Relaxed structures from a DFT study of PH3 adsorbed on Co/Si-terminated CoSi(100)

They can include metastable forms and reference structures, such as a clean host or a free molecule. Learned potentials proposed many of the starting structures, and made any amorphous part.

A slab (Co48H3PSi48), relaxed in rev-vdW-DF2 with the first 48 atoms held:
100
Lattice="12.4992 0 0 -3.1248 9.3744 0 0 0 22.5" pbc="T T F"
Co 0 2.219 6
Co 6.25 2.219 6
Co 3.125 5.344 6
Co 9.374 5.344 6
Co 0 8.469 6
Co 6.25 8.469 6
Si 0.983 0 6.055
Si 7.232 0 6.055
Si 4.107 3.125 6.055
Si 10.357 3.125 6.055
Si 0.983 6.25 6.055
Si 7.232 6.25 6.055
Si 4.687 0.58 6.874
Si 10.937 0.58 6.874
Co 2.468 1.562 6.929
Co 8.718 1.562 6.929
Si 1.562 3.704 6.874
Si 7.812 3.704 6.874
Co -0.657 4.687 6.929
Co 5.593 4.687 6.929
Si -1.562 6.829 6.874
Si 4.687 6.829 6.874
Co 2.468 7.812 6.929
Co 8.718 7.812 6.929
Co 4.687 2.468 8.21
Co 10.937 2.468 8.21
Co 1.562 5.593 8.21
Co 7.812 5.593 8.21
Co -1.562 8.718 8.21
Co 4.687 8.718 8.21
Si 0.58 1.562 8.264
Si 6.829 1.562 8.264
Si 3.704 4.687 8.264
Si 9.954 4.687 8.264
Si 0.58 7.812 8.264
Si 6.829 7.812 8.264
Co 5.344 0 9.139
Co 11.594 0 9.139
Si 3.125 0.983 9.084
Si 9.374 0.983 9.084
Co 2.219 3.125 9.139
Co 8.469 3.125 9.139
Si 0 4.107 9.084
Si 6.25 4.107 9.084
Co -0.906 6.25 9.139
Co 5.344 6.25 9.139
Si 3.125 7.232 9.084
Si 9.374 7.232 9.084
Co 0.016 2.215 10.422
Co 6.26 2.215 10.422
Co 3.136 5.34 10.427
Co 9.389 5.342 10.422
Co 0.012 8.466 10.427
Co 6.262 8.478 10.43
Si 7.234 0.002 10.5
Si 4.108 3.119 10.494
Si 10.36 3.128 10.487
Si 0.982 6.248 10.493
Si 7.234 6.25 10.484
Si -2.139 9.372 10.494
Si 4.696 0.57 11.305
Si 10.953 0.566 11.301
Co 2.491 1.536 11.315
Co 8.722 1.561 11.348
Si 1.567 3.692 11.306
Si 7.826 3.696 11.308
Co -0.64 4.661 11.308
Co 5.604 4.663 11.302
Si -1.556 6.817 11.305
Si 4.692 6.819 11.306
Co 2.485 7.785 11.314
Co 8.734 7.782 11.31
Co 4.745 2.492 12.622
Co 10.991 2.481 12.59
Co 1.604 5.612 12.611
Co 7.851 5.6 12.592
Co -1.519 8.735 12.612
Co 4.735 8.731 12.619
Si 0.61 1.544 12.844
Si 3.727 4.672 12.835
Si 9.978 4.653 12.843
Si 0.605 7.79 12.845
Si 6.866 7.78 12.845
Si 6.86 1.532 12.853
Co 2.212 3.071 13.411
Si 6.334 4.074 13.444
Co -0.924 6.192 13.412
Co 5.34 6.189 13.418
Co 2.212 9.32 13.409
Co 8.467 9.317 13.408
Si 3.225 0.944 13.476
Si 9.488 0.922 13.471
Co 8.496 3.026 13.518
Si 0.091 4.07 13.475
Si 3.22 7.191 13.478
Si 9.466 7.184 13.473
P 8.652 3.228 15.649
H 8.443 4.514 16.226
H 9.88 2.924 16.308
H 7.793 2.494 16.519

A slab (Co48H3PSi48), relaxed in rev-vdW-DF2 with the first 48 atoms held:
100
Lattice="12.4992 0 0 -3.1248 9.3744 0 0 0 22.5" pbc="T T F"
Co 0 2.219 6
Co 6.25 2.219 6
Co 3.125 5.344 6
Co 9.374 5.344 6
Co 0 8.469 6
Co 6.25 8.469 6
Si 0.983 0 6.055
Si 7.232 0 6.055
Si 4.107 3.125 6.055
Si 10.357 3.125 6.055
Si 0.983 6.25 6.055
Si 7.232 6.25 6.055
Si 4.687 0.58 6.874
Si 10.937 0.58 6.874
Co 2.468 1.562 6.929
Co 8.718 1.562 6.929
Si 1.562 3.704 6.874
Si 7.812 3.704 6.874
Co -0.657 4.687 6.929
Co 5.593 4.687 6.929
Si -1.562 6.829 6.874
Si 4.687 6.829 6.874
Co 2.468 7.812 6.929
Co 8.718 7.812 6.929
Co 4.687 2.468 8.21
Co 10.937 2.468 8.21
Co 1.562 5.593 8.21
Co 7.812 5.593 8.21
Co -1.562 8.718 8.21
Co 4.687 8.718 8.21
Si 0.58 1.562 8.264
Si 6.829 1.562 8.264
Si 3.704 4.687 8.264
Si 9.954 4.687 8.264
Si 0.58 7.812 8.264
Si 6.829 7.812 8.264
Co 5.344 0 9.139
Co 11.594 0 9.139
Si 3.125 0.983 9.084
Si 9.374 0.983 9.084
Co 2.219 3.125 9.139
Co 8.469 3.125 9.139
Si 0 4.107 9.084
Si 6.25 4.107 9.084
Co -0.906 6.25 9.139
Co 5.344 6.25 9.139
Si 3.125 7.232 9.084
Si 9.374 7.232 9.084
Co 0.015 2.217 10.422
Co 6.26 2.215 10.427
Co 3.137 5.341 10.427
Co 9.386 5.354 10.43
Co 0.016 8.464 10.422
Co 6.26 8.464 10.422
Si 0.985 0.003 10.487
Si 4.107 3.123 10.493
Si 10.359 3.126 10.484
Si 0.986 6.247 10.494
Si 7.234 6.252 10.5
Si 4.108 9.368 10.494
Si 4.692 0.568 11.306
Si 10.951 0.571 11.307
Co 2.485 1.536 11.308
Co 8.729 1.538 11.302
Si 1.568 3.692 11.305
Si 7.817 3.695 11.306
Co -0.641 4.658 11.31
Co 5.61 4.66 11.314
Si -1.546 6.816 11.301
Si 4.696 6.819 11.305
Co 2.491 7.785 11.315
Co 8.722 7.811 11.348
Co 4.729 2.487 12.611
Co 10.976 2.475 12.592
Co 1.606 5.611 12.612
Co 7.86 5.606 12.619
Co -1.508 8.731 12.59
Co 4.745 8.742 12.622
Si 0.604 1.529 12.841
Si 6.852 1.547 12.835
Si 3.729 4.666 12.845
Si 9.991 4.655 12.845
Si 0.61 7.793 12.844
Si 6.86 7.782 12.854
Si 9.459 0.95 13.444
Co 2.201 3.067 13.412
Co 8.465 3.064 13.418
Co -0.907 6.192 13.408
Co 5.336 6.196 13.409
Co 2.212 9.321 13.411
Si 3.216 0.945 13.475
Si 0.092 4.059 13.473
Si 6.345 4.066 13.478
Si 3.225 7.194 13.476
Si 9.488 7.172 13.471
Co 8.496 9.277 13.518
P 11.784 0.112 15.647
H 11.595 1.405 16.216
H -2.615 9.17 16.304
H 7.792 8.771 16.525
